Relaxed structures: Fddd SrN6(011) on Pn-3m Cu2O(110)

1 cell of SrN6(011) on 2 of Cu2O(110), with [100] along [1-10]; the film is strained by +3.5% and −1.8% in the plane and +0.8% along its normal. The learned potential PET-MAD placed the film on the substrate, for up to three pairs of terminations. DFT then relaxed up to 6 Å on each side of the interface, with the rest of the substrate held and the rest of the film rigid, and the same atoms of each slab alone.

The strained slab of Fddd SrN6(011) alone (60 N and 10 Sr atoms), relaxed in r2SCAN+rVV10:
70
Lattice="0 5.996 0 -8.4796 0 0 0 0 33.6" pbc="T T F"
N -6.121 0.177 7.114
N -1.883 5.79 7.129
N -1.356 0.762 7.493
N -5.592 5.212 7.493
N -0.837 1.764 7.864
N -5.07 4.218 7.88
Sr -6.724 2.232 8.586
Sr -2.486 3.741 8.605
N -4.095 1.625 9.085
N -8.342 4.328 9.111
N -3.552 0.744 9.629
N -7.805 5.229 9.627
N -7.249 0.135 10.132
N -2.987 5.858 10.161
N -6.253 2.866 11.112
N -2.073 3.081 11.14
N -5.679 3.74 11.641
N -1.492 2.22 11.683
N -0.935 1.359 12.249
N -5.13 4.615 12.193
Sr -6.819 0.745 12.656
Sr -2.576 5.226 12.691
N -8.279 4.537 12.899
N -4.267 1.445 13.127
N -3.662 2.264 13.71
N -7.923 3.755 13.694
N -3.02 3.084 14.273
N -7.553 2.949 14.454
N -6.098 0.03 15.033
N -2.154 5.888 15.212
N -1.516 0.716 15.773
N -5.73 5.216 15.788
N -0.915 1.536 16.36
N -5.379 4.433 16.585
Sr -6.832 2.228 16.823
Sr -2.595 3.743 16.788
N -4.055 1.539 17.03
N -0.043 4.443 17.259
N -3.699 0.757 17.826
N -7.918 5.263 17.842
N -7.276 0.086 18.405
N -3.33 5.947 18.585
N -1.874 3.028 19.165
N -6.41 2.89 19.344
N -1.507 2.218 19.92
N -5.771 3.713 19.904
N -5.171 4.534 20.491
N -1.156 1.435 20.717
Sr -6.851 0.745 20.92
Sr -2.608 5.226 20.955
N -8.311 4.537 21.162
N -4.299 1.445 21.39
N -7.834 3.716 21.843
N -3.736 2.291 21.963
N -7.319 2.876 22.475
N -3.142 3.143 22.505
N -6.447 0.116 23.464
N -2.102 5.822 23.458
N -1.577 0.742 23.97
N -5.875 5.237 23.995
N -1.077 1.652 24.499
N -5.327 4.365 24.544
Sr -6.926 2.244 25.005
Sr -2.68 3.751 25.025
N -4.323 1.759 25.742
N -0.077 4.223 25.771
N -3.786 0.773 26.123
N -8.047 5.227 26.14
N -7.526 0.205 26.498
N -3.238 5.814 26.488
